Relaxed surfaces of LaNi2P2 (I4/mmm)

Miller indices refer to the conventional cell with roughly a = 4.0 Å, c = 9.6 Å. A slab's termination, or an adsorbate's site, needn't be the most stable one. Unless it was free, the lattice is the bulk crystal's, which may come from another functional.

A (001) slab (6 La, 12 Ni and 12 P atoms), relaxed in r2SCAN:
30
Lattice="3.903 0 0 0 7.806 0 0 0 31.4183" pbc="T T F"
La 0 0 8.18
P 1.952 1.936 9.274
P 1.952 5.869 9.273
Ni 0 1.996 10.406
Ni 1.952 3.904 10.386
Ni 0 5.82 10.414
Ni 1.952 7.801 10.491
P 0 0.008 11.534
P 0 3.906 11.561
La 1.952 1.945 13.073
La 1.952 5.864 13.084
P 0 0.002 14.61
P 0 3.897 14.582
Ni 1.952 0.012 15.716
Ni 0 1.958 15.717
Ni 1.952 3.896 15.701
Ni 0 5.842 15.702
P 1.952 1.958 16.837
P 1.952 5.853 16.808
La 0 3.91 18.346
La 0 7.797 18.334
P 1.952 1.949 19.857
P 1.952 5.847 19.884
Ni 0 5.859 20.927
Ni 1.952 0.034 21.004
Ni 0 1.95 21.032
Ni 1.952 3.858 21.013
P 0 3.919 22.145
P 0 7.791 22.145
La 1.952 5.854 23.239
